Relaxed surfaces of HfBa6CsRu4O18 (P3m1)

Miller indices refer to the conventional cell with roughly a = 5.9 Å, c = 15.3 Å. A slab's termination, or an adsorbate's site, needn't be the most stable one. Unless it was free, the lattice is the bulk crystal's, which may come from another functional.

A (0001) slab (12 Ba, 2 Cs, 2 Hf, 36 O and 8 Ru atoms, net moment 0.6 μB), relaxed in r2SCAN+rVV10 with the first 26 atoms held:
60
Lattice="5.8693 0 0 0 10.158 0 0 0 30.2955" pbc="T T F"
O 1.377 2.61 12.385
O 4.493 2.61 12.385
O 0 4.986 12.387
O 1.558 7.689 12.385
O 4.311 7.689 12.385
O 2.935 10.065 12.387
Ru 0 3.405 13.619
Ru 2.935 8.484 13.619
Ba 2.935 1.716 14.522
Ba 0 6.795 14.522
O 0 1.742 14.682
O 1.446 4.248 14.687
O 4.424 4.248 14.687
O 2.935 6.821 14.682
O 1.489 9.327 14.687
O 4.38 9.327 14.687
Hf 0 0.024 15.851
Hf 2.935 5.103 15.851
O 1.496 0.894 16.991
O 4.373 0.894 16.991
O 2.935 3.378 16.99
O 1.438 5.973 16.991
O 4.431 5.973 16.991
O 0 8.457 16.99
Ba 0 3.416 17.252
Ba 2.935 8.495 17.252
Ba 0 0.016 8.41
Ba 2.935 5.094 8.409
O 0 1.799 9.994
O 1.396 4.219 9.999
O 4.473 4.219 9.999
O 2.935 6.878 9.994
O 1.539 9.298 9.998
O 4.331 9.298 9.998
Ba 2.935 1.714 10.496
Ba 0 6.793 10.496
Ru 0 3.403 11.036
Ru 2.935 8.481 11.037
Ba 0 0.022 12.312
Ba 2.935 5.1 12.312
Ru 2.935 1.743 18.084
Ru 0 6.822 18.084
O 2.935 0.264 19.34
O 1.633 2.438 19.304
O 4.236 2.438 19.304
O 0 5.343 19.34
O 1.302 7.517 19.304
O 4.568 7.517 19.304
Ba 0 0.018 19.638
Ba 2.935 5.097 19.639
Ru 2.935 1.611 20.883
Ru 0 6.69 20.883
O 2.935 3.224 21.569
O 0 8.303 21.569
O 1.594 0.762 21.702
O 4.276 0.762 21.702
O 1.341 5.84 21.702
O 4.528 5.84 21.702
Cs 0 3.275 22.428
Cs 2.935 8.354 22.428

A (10-11) slab (36 Ba, 6 Cs, 6 Hf, 108 O and 24 Ru atoms), relaxed in r2SCAN+rVV10 with the first 60 atoms held:
180
Lattice="11.7317 0 0 2.9564 16.1757 0 0 0 30.1391" pbc="T T F"
O 5.864 1.789 13.016
O 11.73 1.789 13.016
Cs 2.932 2.197 13.039
Cs 8.797 2.197 13.039
O 4.255 15.417 13.057
O 7.52 15.417 13.056
O 10.121 15.417 13.057
O 13.385 15.417 13.056
Ba 5.869 7.952 13.157
Ba 11.735 7.952 13.157
O 1.543 5.582 13.312
O 4.32 5.582 13.312
O 7.409 5.582 13.312
O 10.186 5.582 13.312
O 2.942 8.049 13.303
O 8.808 8.049 13.303
Ru 2.953 14.019 13.385
Ru 8.819 14.019 13.385
O 4.386 12.724 13.83
O 7.381 12.725 13.833
O 10.252 12.724 13.83
O 13.247 12.725 13.833
Ru 5.864 0.41 14.234
Ru 11.73 0.41 14.234
Hf 5.88 11.373 14.293
Hf 11.746 11.373 14.293
Ru 2.932 6.253 14.378
Ru 8.797 6.253 14.378
O 4.395 9.997 14.746
O 7.368 9.993 14.743
O 10.261 9.997 14.746
O 13.234 9.993 14.743
Ru 2.942 8.723 15.199
Ru 8.808 8.723 15.199
O 2.953 14.711 15.196
O 8.819 14.711 15.196
O 1.373 1.043 15.279
O 4.488 1.042 15.278
O 7.239 1.043 15.279
O 10.354 1.042 15.278
Ba 5.888 14.94 15.475
Ba 11.754 14.94 15.475
O 2.93 4.828 15.596
O 8.796 4.828 15.596
O 1.565 7.302 15.567
O 4.31 7.305 15.564
O 7.431 7.302 15.567
O 10.176 7.305 15.564
Ba 5.868 5.112 15.788
Ba 11.734 5.112 15.788
O 5.884 11.913 16.294
O 11.75 11.913 16.294
Ba 2.951 12.171 16.343
Ba 8.816 12.171 16.343
Ba 2.93 2.507 16.71
Ba 8.796 2.507 16.71
Ba 5.877 9.049 17.093
Ba 11.743 9.049 17.093
O 2.948 9.213 17.123
O 8.814 9.213 17.123
O 2.613 3.529 7.689
O 8.479 3.53 7.689
Cs 5.646 4.608 7.686
Cs 11.512 4.608 7.686
O 1.738 0.907 8.419
O 7.604 0.907 8.419
Ba 2.963 9.362 8.495
Ba 8.829 9.362 8.495
O 5.894 9.622 8.539
O 11.76 9.622 8.539
O 1.479 7.143 8.593
O 7.344 7.143 8.593
O 4.429 7.156 8.603
O 10.294 7.156 8.603
O 4.111 1.235 8.84
O 9.977 1.235 8.84
Ru 5.878 15.761 9
Ru 11.743 15.761 9
Ru 2.812 2.553 9.1
Ru 8.678 2.553 9.1
O 4.492 14.413 9.167
O 10.358 14.413 9.167
O 7.4 14.518 9.212
O 13.266 14.518 9.212
Ru 5.896 7.796 9.513
Ru 11.762 7.796 9.513
Hf 2.964 13.115 9.611
Hf 8.83 13.115 9.61
O 4.396 11.618 9.854
O 10.262 11.618 9.854
O 7.374 11.661 9.85
O 13.24 11.661 9.85
O 3.93 3.689 10.083
O 9.795 3.689 10.083
O 1.458 2.778 10.259
O 7.324 2.778 10.259
Ru 5.889 10.428 10.29
Ru 11.755 10.428 10.29
Ba 0.072 0.364 10.656
Ba 5.938 0.364 10.656
O 4.561 8.978 10.694
O 7.23 9.002 10.685
O 10.427 8.978 10.694
O 13.095 9.002 10.685
O 2.854 0.044 10.762
O 8.72 0.044 10.762
Ba 2.97 6.427 10.803
Ba 8.836 6.427 10.803
O 5.918 6.454 10.838
O 11.784 6.454 10.838
O 2.978 13.476 11.486
O 8.844 13.476 11.486
Ba 5.9 13.694 11.598
Ba 11.766 13.694 11.598
Ba 5.812 4.13 11.832
Ba 11.677 4.13 11.832
Ba 2.95 10.598 12.261
Ba 8.816 10.598 12.261
O 5.885 10.888 12.254
O 11.751 10.888 12.254
Cs 5.862 0.423 17.837
Cs 11.728 0.423 17.837
Ba 2.936 6.412 17.912
Ba 8.802 6.412 17.912
O 4.581 14.009 18
O 7.187 14.01 18.001
O 10.446 14.009 18
O 13.053 14.01 18.001
O 1.399 3.912 18.25
O 7.265 3.912 18.25
O 5.871 6.323 18.16
O 11.737 6.323 18.16
Ru 5.882 12.492 18.19
Ru 11.748 12.492 18.19
O 4.469 3.914 18.251
O 10.335 3.914 18.251
O 2.929 0.418 18.351
O 8.795 0.418 18.351
O 4.427 11.143 18.625
O 7.327 11.14 18.618
O 10.293 11.143 18.625
O 13.193 11.14 18.618
Hf 2.945 9.843 19.097
Hf 8.811 9.843 19.097
Ru 5.868 4.623 19.314
Ru 11.734 4.623 19.314
Ru 5.884 14.997 19.288
Ru 11.75 14.997 19.288
O 4.431 8.377 19.5
O 7.319 8.374 19.499
O 10.297 8.377 19.5
O 13.184 8.374 19.499
Ba 2.949 13.269 20.014
Ba 8.815 13.269 20.014
Ru 5.873 7.103 20.059
Ru 11.738 7.103 20.059
O 5.881 13.046 20.064
O 11.747 13.046 20.064
Ba 2.935 3.566 20.309
Ba 8.8 3.566 20.309
O 1.427 5.698 20.415
O 4.448 5.701 20.415
O 7.293 5.698 20.415
O 10.314 5.701 20.415
O 5.869 3.102 20.537
O 11.735 3.102 20.537
O 4.488 15.489 20.48
O 7.277 15.488 20.486
O 10.354 15.489 20.48
O 13.142 15.488 20.486
Ba 5.879 10.395 20.858
Ba 11.745 10.395 20.858
O 2.938 10.315 21.064
O 8.804 10.315 21.064
Ba 5.861 0.821 21.455
Ba 11.726 0.821 21.455
Ba 2.94 7.591 21.627
Ba 8.806 7.591 21.627
O 5.875 7.815 21.806
O 11.741 7.815 21.806

A (10-10) slab (24 Ba, 4 Cs, 4 Hf, 72 O and 16 Ru atoms, net moment 0.3 μB), relaxed in r2SCAN+rVV10 with the first 84 atoms held:
120
Lattice="5.8693 0 0 0 15.3605 0 0 0 38.3954" pbc="T T F"
O 1.496 14.229 12.447
O 4.373 14.229 12.447
O 1.559 9.51 12.476
O 4.31 9.51 12.476
O 0 1.177 13.299
Ba 2.935 1.336 13.273
Ba 2.935 5.484 13.269
Ru 2.935 10.436 13.272
Ru 2.935 13.139 13.274
O 0 5.814 13.354
O 1.634 11.914 14.024
O 4.235 11.914 14.024
O 1.377 3.473 14.171
O 4.493 3.473 14.171
O 2.935 9.505 14.859
O 2.935 14.227 14.931
Ru 0 2.237 14.964
Ru 0 4.839 14.956
Cs 0 9.111 14.962
Ba 0 13.965 14.968
O 1.446 1.167 15.805
O 4.424 1.167 15.805
O 1.389 5.81 15.758
O 4.48 5.81 15.758
O 0 3.467 16.546
Hf 2.935 0.002 16.658
Ba 2.935 3.607 16.651
Ba 2.935 7.663 16.654
Ba 2.935 11.605 16.662
O 0 11.909 16.851
O 1.438 14.221 17.526
O 4.431 14.221 17.526
O 1.376 9.502 17.555
O 4.494 9.502 17.555
Ba 0 5.476 18.348
O 2.935 1.169 18.378
Ba 0 1.328 18.352
O 2.935 5.806 18.433
Ru 0 10.429 18.351
Ru 0 13.132 18.353
O 1.301 11.906 19.103
O 4.569 11.906 19.103
O 1.558 3.465 19.25
O 4.311 3.465 19.25
O 0 9.497 19.938
Ru 2.935 2.229 20.043
Ru 2.935 4.832 20.035
Cs 2.935 9.103 20.041
Ba 2.935 13.957 20.047
O 0 14.219 20.01
O 1.546 5.803 20.837
O 4.324 5.803 20.837
O 1.489 1.16 20.884
O 4.38 1.16 20.884
O 2.935 3.459 21.625
Ba 0 3.599 21.73
Ba 0 7.656 21.733
Ba 0 11.597 21.741
Hf 0 15.355 21.737
O 2.935 11.901 21.93
O 1.559 9.494 22.634
O 4.31 9.494 22.634
O 1.496 14.214 22.605
O 4.373 14.214 22.605
Ba 2.935 1.321 23.431
Ba 2.935 5.468 23.427
Ru 2.935 10.421 23.43
Ru 2.935 13.124 23.432
O 0 1.162 23.457
O 0 5.798 23.512
O 1.634 11.898 24.182
O 4.235 11.898 24.182
O 1.377 3.457 24.329
O 4.493 3.457 24.329
O 2.935 9.49 25.017
Ru 0 2.222 25.122
Ru 0 4.824 25.114
Cs 0 9.096 25.12
Ba 0 13.949 25.126
O 2.935 14.211 25.089
O 1.389 5.795 25.916
O 4.48 5.795 25.916
O 1.446 1.152 25.963
O 4.424 1.152 25.963
O 2.935 5.693 8.128
Ba 0 5.162 8.311
O 1.601 3.435 9.24
O 4.268 3.435 9.24
Ru 2.935 4.897 9.757
Ru 2.935 2.212 10.093
O 1.504 5.869 10.552
O 4.365 5.869 10.552
O 1.468 1.154 10.8
O 4.401 1.154 10.8
O 2.935 3.524 11.489
Ba 0 3.602 11.541
Ba 0 7.645 11.55
Hf 0 0.093 11.71
O 2.935 11.892 11.816
Ba 0 11.655 11.952
Ba 2.935 3.537 26.642
O 0 3.4 26.697
Hf 2.935 0.017 26.833
Ba 2.935 11.596 26.829
Ba 2.935 7.695 26.881
O 0 11.829 27.067
O 1.451 14.19 27.637
O 4.419 14.19 27.637
O 1.399 9.481 27.883
O 4.47 9.481 27.883
Ba 0 1.15 28.362
O 2.935 1.197 28.471
Ru 0 10.427 28.643
Ru 0 13.132 28.564
O 1.356 11.981 29.305
O 4.514 11.981 29.305
Ba 2.935 14.025 29.935
O 0 14.436 29.958
O 0 9.656 30.257
Cs 2.935 9.753 30.576

A (01-13) slab (36 Ba, 6 Cs, 6 Hf, 108 O and 24 Ru atoms), relaxed in r2SCAN+rVV10 with the first 68 atoms held:
180
Lattice="11.7317 0 0 2.9428 21.6502 0 0 0 26.9716" pbc="T T F"
Ru 5.871 21.241 11.524
Ru 11.737 21.241 11.524
O 2.93 16.249 11.571
O 8.796 16.249 11.571
O 1.634 7.874 11.796
O 4.235 7.875 11.796
O 7.499 7.874 11.796
O 10.101 7.875 11.796
O 2.935 1.528 11.958
O 8.801 1.528 11.958
Ba 5.864 1.427 12.09
Ba 11.729 1.427 12.09
Hf 2.93 3.564 12.356
Hf 8.796 3.564 12.356
Ba 5.867 5.753 12.573
Ba 11.733 5.753 12.573
O 2.934 5.592 12.781
O 8.8 5.592 12.781
Cs 2.932 12.779 12.758
Cs 8.797 12.779 12.758
O 4.494 20.925 12.957
O 7.24 20.924 12.953
O 10.36 20.925 12.957
O 13.105 20.924 12.953
O 5.864 12.573 13.112
O 11.73 12.573 13.112
Ru 2.933 7.534 13.191
Ru 8.799 7.534 13.191
Ba 5.868 9.815 13.317
Ba 11.734 9.815 13.317
O 2.933 9.462 13.394
O 8.799 9.462 13.394
Ru 5.861 19.391 13.353
Ru 11.727 19.391 13.353
O 4.473 18.136 13.469
O 7.249 18.136 13.47
O 10.339 18.136 13.469
O 13.115 18.136 13.47
O 1.445 3.345 13.788
O 4.418 3.34 13.79
O 7.311 3.345 13.788
O 10.284 3.34 13.79
Ba 2.93 16.192 14.144
Ba 8.796 16.192 14.144
O 1.495 7.347 14.548
O 4.366 7.345 14.547
O 7.361 7.347 14.548
O 10.232 7.345 14.547
O 4.488 14.252 14.802
O 7.239 14.253 14.802
O 10.354 14.252 14.802
O 13.105 14.253 14.802
Ba 2.92 1.002 14.892
Ba 8.786 1.002 14.892
O 5.858 1.176 14.871
O 11.724 1.176 14.871
Ru 5.864 13.034 14.893
Ru 11.73 13.034 14.893
Ba 2.932 20.131 15.01
Ba 8.797 20.131 15.01
Ru 5.858 3.172 15.129
Ru 11.724 3.172 15.129
O 5.86 19.831 15.176
O 11.725 19.831 15.176
O 4.563 11.456 15.401
O 7.164 11.456 15.402
O 10.429 11.456 15.401
O 13.03 11.456 15.402
O 3.558 20.551 7.619
O 9.424 20.551 7.619
O 1.435 4.385 8.344
O 4.452 4.365 8.34
O 7.3 4.385 8.344
O 10.318 4.365 8.34
Ba 5.643 19.102 8.522
Ba 11.509 19.102 8.521
Hf 0.032 0.103 8.951
Hf 5.898 0.103 8.951
O 5.892 2.065 8.986
O 11.758 2.065 8.986
Ba 2.937 2.392 9.074
Ba 8.803 2.392 9.074
Cs 5.868 8.742 9.124
Cs 11.734 8.742 9.124
Ru 5.876 4.17 9.434
Ru 11.742 4.17 9.434
O 2.933 8.779 9.474
O 8.799 8.779 9.474
O 4.21 17.323 9.476
O 7.466 17.298 9.459
O 10.076 17.323 9.476
O 13.332 17.298 9.459
Ba 2.943 6.121 9.827
Ba 8.809 6.121 9.827
Ru 2.892 15.901 9.775
Ru 8.757 15.901 9.775
O 7.417 14.643 9.905
O 13.283 14.643 9.905
O 4.273 14.671 9.856
O 10.139 14.671 9.856
O 5.862 5.945 9.992
O 11.728 5.945 9.992
O 7.183 21.303 9.957
O 13.049 21.303 9.957
O 4.386 21.432 10.235
O 10.252 21.432 10.235
Ba 5.847 12.611 10.43
Ba 11.713 12.611 10.43
O 1.457 3.763 10.959
O 4.411 3.754 10.961
O 7.323 3.763 10.959
O 10.277 3.754 10.961
O 1.533 10.621 11.059
O 4.331 10.619 11.058
O 7.399 10.621 11.059
O 10.197 10.619 11.058
Ru 2.931 9.425 11.182
Ru 8.797 9.425 11.182
Ba 5.831 16.398 11.288
Ba 11.697 16.398 11.288
Ba 2.882 18.945 11.284
Ba 8.748 18.945 11.284
O 5.846 19.277 11.267
O 11.712 19.277 11.267
Ba 2.92 4.993 15.448
Ba 8.786 4.993 15.448
O 5.837 5.087 15.585
O 11.703 5.087 15.585
Hf 5.872 7.204 15.93
Hf 11.738 7.204 15.93
Ba 2.935 9.407 16.148
Ba 8.801 9.407 16.148
O 5.873 9.134 16.302
O 11.739 9.134 16.302
O 1.383 2.894 16.594
O 4.459 2.886 16.594
O 7.249 2.894 16.594
O 10.325 2.886 16.594
Ba 2.931 13.095 16.712
Ba 8.797 13.095 16.712
Ru 5.867 11.06 16.949
Ru 11.733 11.06 16.949
Ru 5.852 1.374 17.003
Ru 11.718 1.374 17.003
O 5.864 13.019 16.998
O 11.73 13.019 16.998
O 2.917 15.879 17.037
O 8.784 15.879 17.037
O 1.403 0.129 17.153
O 4.441 0.123 17.152
O 7.268 0.129 17.153
O 10.307 0.123 17.152
O 1.453 6.727 17.42
O 7.319 6.727 17.42
O 4.434 6.831 17.494
O 10.299 6.831 17.494
Ba 5.864 19.751 17.666
Ba 11.73 19.751 17.667
O 4.415 10.865 17.932
O 7.317 10.871 17.935
O 10.281 10.865 17.932
O 13.183 10.871 17.935
Ru 2.929 17.32 18.062
Ru 8.795 17.32 18.062
Ba 5.859 4.503 18.286
Ba 11.725 4.503 18.286
Ru 2.958 6.142 18.344
Ru 8.824 6.142 18.344
Ba 2.919 1.941 18.53
Ba 8.785 1.941 18.53
Cs 5.867 15.251 18.659
Cs 11.733 15.251 18.659
O 4.444 17.887 18.734
O 7.289 17.897 18.745
O 10.309 17.887 18.734
O 13.155 17.898 18.746
O 5.853 1.94 18.802
O 11.719 1.94 18.802
O 2.854 4.639 19.291
O 8.72 4.639 19.291

A (10-11) slab (36 Ba, 6 Cs, 6 Hf, 108 O and 24 Ru atoms), relaxed in r2SCAN+rVV10 with the first 66 atoms held:
180
Lattice="11.7317 0 0 2.9564 16.1757 0 0 0 30.3519" pbc="T T F"
Ba 2.938 6.705 12.51
Ba 8.804 6.705 12.51
O 2.955 13.506 13.016
O 8.82 13.506 13.016
Ba 5.887 13.764 13.065
Ba 11.753 13.764 13.065
Ba 5.866 4.1 13.432
Ba 11.732 4.1 13.432
Ba 2.947 10.642 13.815
Ba 8.813 10.642 13.815
O 5.885 10.806 13.846
O 11.751 10.806 13.846
O 5.864 1.789 14.564
O 11.73 1.789 14.564
Cs 2.932 2.197 14.587
Cs 8.797 2.197 14.587
O 4.255 15.417 14.605
O 7.52 15.417 14.604
O 10.121 15.417 14.605
O 13.385 15.417 14.604
Ba 5.869 7.952 14.705
Ba 11.735 7.952 14.705
O 1.543 5.582 14.86
O 4.32 5.582 14.86
O 7.409 5.582 14.86
O 10.186 5.582 14.86
O 2.942 8.049 14.851
O 8.808 8.049 14.851
Ru 2.953 14.019 14.933
Ru 8.819 14.019 14.933
O 4.386 12.724 15.378
O 7.381 12.725 15.381
O 10.252 12.724 15.378
O 13.247 12.725 15.381
Ru 5.864 0.41 15.782
Ru 11.73 0.41 15.782
Hf 5.88 11.373 15.841
Hf 11.746 11.373 15.841
Ru 2.932 6.253 15.926
Ru 8.797 6.253 15.926
O 4.395 9.997 16.294
O 7.368 9.993 16.291
O 10.261 9.997 16.294
O 13.234 9.993 16.291
Ru 2.942 8.723 16.748
Ru 8.808 8.723 16.748
O 2.953 14.711 16.744
O 8.819 14.711 16.744
O 1.373 1.043 16.827
O 4.488 1.042 16.826
O 7.239 1.043 16.827
O 10.354 1.042 16.826
Ba 5.888 14.94 17.023
Ba 11.754 14.94 17.023
O 2.93 4.828 17.144
O 8.796 4.828 17.144
O 1.565 7.302 17.115
O 4.31 7.305 17.112
O 7.431 7.302 17.115
O 10.176 7.305 17.112
Ba 5.868 5.112 17.336
Ba 11.734 5.112 17.336
O 5.884 11.913 17.842
O 11.75 11.913 17.842
Ba 2.951 12.171 17.891
Ba 8.816 12.171 17.891
O 5.889 14.844 8.33
O 11.755 14.844 8.33
Ba 2.962 15.208 8.512
Ba 8.828 15.208 8.512
Ba 2.94 5.744 8.753
Ba 8.805 5.744 8.753
O 2.976 12.363 9.081
O 8.842 12.363 9.081
Ba 5.888 12.343 9.234
Ba 11.754 12.343 9.234
Cs 5.868 3.316 9.409
Cs 11.734 3.316 9.409
O 2.935 3.487 9.579
O 8.801 3.487 9.579
O 1.596 0.823 9.697
O 4.277 0.823 9.698
O 7.462 0.823 9.697
O 10.143 0.823 9.698
O 4.442 7.149 9.952
O 10.308 7.149 9.952
O 1.449 7.154 9.962
O 7.315 7.154 9.962
O 5.878 9.683 9.989
O 11.744 9.683 9.989
Ba 2.956 9.58 10.063
Ba 8.821 9.58 10.063
Ru 5.892 15.641 10.051
Ru 11.758 15.641 10.051
O 7.342 14.35 10.615
O 13.208 14.35 10.615
O 4.443 14.352 10.621
O 10.309 14.352 10.621
Ru 2.936 2.052 10.837
Ru 8.802 2.052 10.837
Ru 5.873 7.852 11.004
Ru 11.739 7.852 11.004
Hf 2.955 12.943 11.028
Hf 8.821 12.943 11.028
O 4.453 11.59 11.503
O 7.335 11.589 11.487
O 10.319 11.59 11.503
O 13.201 11.589 11.487
O 1.548 2.735 11.838
O 4.321 2.738 11.838
O 7.414 2.735 11.838
O 10.187 2.738 11.839
O 2.936 0.28 11.873
O 8.802 0.28 11.873
Ru 5.884 10.288 11.918
Ru 11.75 10.288 11.918
Ba 5.87 0.358 12.243
Ba 11.735 0.358 12.243
O 5.875 6.431 12.235
O 11.741 6.431 12.235
O 4.482 8.856 12.208
O 7.27 8.865 12.209
O 10.348 8.856 12.208
O 13.135 8.865 12.209
Ba 2.915 2.481 18.25
Ba 8.781 2.481 18.25
Ba 5.882 9.105 18.628
Ba 11.747 9.105 18.628
O 2.969 9.232 18.651
O 8.835 9.232 18.651
O 2.924 0.242 19.48
O 8.79 0.242 19.48
O 4.604 13.84 19.477
O 7.156 13.848 19.475
O 10.47 13.84 19.477
O 13.022 13.848 19.475
Ba 2.929 6.346 19.573
Ba 8.795 6.346 19.573
O 5.851 6.428 19.636
O 11.717 6.428 19.635
Cs 5.856 0.897 19.739
Cs 11.722 0.897 19.738
O 4.494 3.857 19.686
O 10.36 3.857 19.685
O 1.467 3.949 19.804
O 7.333 3.949 19.804
Ru 5.881 12.41 19.816
Ru 11.747 12.41 19.816
O 4.384 11.173 20.215
O 7.399 11.185 20.209
O 10.249 11.173 20.215
O 13.265 11.185 20.209
Hf 2.935 9.733 20.515
Hf 8.801 9.733 20.515
Ru 5.883 15.059 20.73
Ru 11.748 15.059 20.73
Ru 5.831 4.552 20.818
Ru 11.697 4.552 20.818
O 7.34 8.45 20.989
O 13.206 8.45 20.989
O 4.453 8.454 21.067
O 10.319 8.454 21.067
Ru 5.863 7.198 21.388
Ru 11.729 7.198 21.388
O 5.883 13.148 21.561
O 11.749 13.148 21.561
Ba 2.948 13.442 21.559
Ba 8.814 13.442 21.559
O 4.495 5.715 21.741
O 10.361 5.715 21.741
O 4.472 15.56 21.695
O 7.291 15.561 21.696
O 10.338 15.56 21.695
O 13.157 15.561 21.696
O 1.268 5.806 21.855
O 7.134 5.806 21.855
O 5.824 3.226 22.054
O 11.69 3.226 22.054
Ba 2.908 3.683 22.079
Ba 8.774 3.683 22.079

A (10-12) slab (24 Ba, 4 Cs, 4 Hf, 72 O and 16 Ru atoms, net moment 0.2 μB), relaxed in r2SCAN+rVV10 with the first 71 atoms held:
120
Lattice="5.8693 0 0 0 18.4283 0 0 0 34.013" pbc="T T F"
O 1.376 10.258 12.423
O 4.494 10.258 12.423
O 2.935 2.973 12.488
Ba 0 3.032 12.653
Ba 0 15.408 12.725
O 0 0.046 12.751
Ba 2.935 0.193 12.817
Ba 2.935 12.505 12.837
O 2.935 15.647 12.838
O 1.546 5.363 13.123
O 4.324 5.363 13.123
O 0 12.655 13.163
Ru 0 10.593 13.599
Cs 2.935 8.555 14.278
O 0 8.941 14.409
Ru 0 0.013 14.724
O 1.377 1.481 14.743
O 4.493 1.481 14.743
O 1.446 17.085 14.836
O 4.424 17.085 14.836
Ba 0 6.415 14.892
Hf 2.935 15.643 14.906
O 1.301 11.411 15.04
O 4.569 11.411 15.04
O 1.438 14.212 15
O 4.431 14.212 15
Ba 2.935 3.656 15.099
Ru 0 12.847 15.09
O 0 3.885 15.352
Ru 0 2.189 16.152
O 0 0.167 16.722
O 1.559 7.452 16.657
O 4.31 7.452 16.657
Ba 2.935 0.226 16.887
Ba 2.935 12.602 16.959
O 2.935 15.668 16.984
Ba 0 9.699 17.071
O 0 12.841 17.072
Ba 0 15.815 17.05
O 1.389 2.557 17.356
O 4.48 2.557 17.356
O 2.935 9.849 17.396
Ru 2.935 7.787 17.832
Cs 0 5.749 18.512
O 2.935 6.135 18.643
Ru 2.935 15.635 18.957
O 1.558 17.103 18.977
O 4.311 17.103 18.977
Ba 2.935 3.609 19.125
Hf 0 12.837 19.139
O 1.489 14.279 19.069
O 4.38 14.279 19.069
O 1.496 11.406 19.234
O 4.373 11.406 19.234
Ba 0 0.85 19.333
O 1.634 8.605 19.274
O 4.235 8.605 19.274
Ru 2.935 10.041 19.324
O 2.935 1.079 19.586
Ru 2.935 17.811 20.385
O 1.376 4.646 20.89
O 4.494 4.646 20.89
O 2.935 15.789 20.955
Ba 0 15.848 21.12
Ba 0 9.796 21.192
O 0 12.862 21.217
Ba 2.935 6.893 21.304
O 2.935 10.035 21.305
Ba 2.935 13.009 21.284
O 1.546 18.179 21.59
O 4.324 18.179 21.59
O 1.52 13.154 8.164
O 4.349 13.154 8.164
Ba 0 15.166 8.817
O 2.935 15.434 8.939
Ru 2.935 13.388 9.234
Cs 0 11.556 9.994
O 2.935 11.693 10.08
O 1.475 1.401 10.616
O 4.394 1.401 10.616
Ru 2.935 2.649 10.606
O 1.605 4.197 10.615
O 4.265 4.197 10.615
Ba 2.935 9.345 10.763
O 1.642 14.205 10.777
O 4.227 14.205 10.777
Ru 2.935 15.669 10.823
O 1.426 16.978 10.753
O 4.444 16.978 10.753
Hf 0 18.423 10.822
Ba 0 6.089 10.932
O 2.935 6.748 11.067
Ru 2.935 5.042 11.868
O 0 6.978 21.624
Ru 0 4.967 22.084
O 0 3.241 22.831
Cs 2.935 3.333 23.12
Ba 0 0.742 23.228
Ru 0 12.83 23.163
O 1.357 14.282 23.222
O 4.512 14.282 23.222
O 1.427 11.473 23.25
O 4.442 11.473 23.25
O 1.453 8.601 23.425
O 4.416 8.601 23.425
Hf 2.935 10.065 23.393
O 1.342 5.804 23.543
O 4.527 5.804 23.543
Ru 0 7.212 23.597
Ba 2.935 16.387 23.632
O 0 16.754 23.854
Ru 0 15.07 24.743
O 0 12.966 25.118
Ba 2.935 7.181 25.206
Ba 0 10.157 25.281
Ba 2.935 13.135 25.284
O 2.935 10.15 25.403
O 0 7.502 25.471
O 1.479 15.359 25.747
O 4.39 15.359 25.747

A (0001) slab (12 Ba, 2 Cs, 2 Hf, 36 O and 8 Ru atoms), relaxed in r2SCAN+rVV10 with the first 34 atoms held:
60
Lattice="5.8693 0 0 0 10.158 0 0 0 31.7405" pbc="T T F"
O 1.377 2.61 12.385
O 4.493 2.61 12.385
O 0 4.986 12.387
O 1.558 7.689 12.385
O 4.311 7.689 12.385
O 2.935 10.065 12.387
Ru 0 3.405 13.619
Ru 2.935 8.484 13.619
Ba 2.935 1.716 14.522
Ba 0 6.795 14.522
O 0 1.742 14.682
O 1.446 4.248 14.687
O 4.424 4.248 14.687
O 2.935 6.821 14.682
O 1.489 9.327 14.687
O 4.38 9.327 14.687
Hf 0 0.024 15.851
Hf 2.935 5.103 15.851
O 1.496 0.894 16.991
O 4.373 0.894 16.991
O 2.935 3.378 16.99
O 1.438 5.973 16.991
O 4.431 5.973 16.991
O 0 8.457 16.99
Ba 0 3.416 17.252
Ba 2.935 8.495 17.252
Ru 2.935 1.723 18.079
Ru 0 6.802 18.079
O 2.935 0.222 19.304
O 1.634 2.475 19.304
O 4.235 2.475 19.304
O 0 5.301 19.304
O 1.301 7.554 19.304
O 4.569 7.554 19.304
Ba 2.935 5.085 8.444
O 1.384 4.197 9.97
O 4.485 4.197 9.97
O 2.935 6.868 9.961
O 0 1.78 10.11
O 1.533 9.284 10.095
O 4.336 9.284 10.095
Ba 2.935 1.569 10.342
Ba 0 6.931 10.444
Ru 0 3.367 11.01
Ru 2.935 8.5 10.991
Ba 0 0.022 12.23
Ba 2.935 5.088 12.263
Ba 0 0.037 19.544
Ba 2.935 5.104 19.657
Ru 2.935 1.765 20.79
Ru 0 6.765 20.781
O 2.935 3.318 21.691
O 1.373 5.995 21.668
O 4.497 5.995 21.668
O 0 8.408 21.748
O 1.546 0.949 21.755
O 4.324 0.949 21.755
Cs 2.935 8.38 21.763
Cs 0 3.586 22.236
Ba 0 0.008 23.264
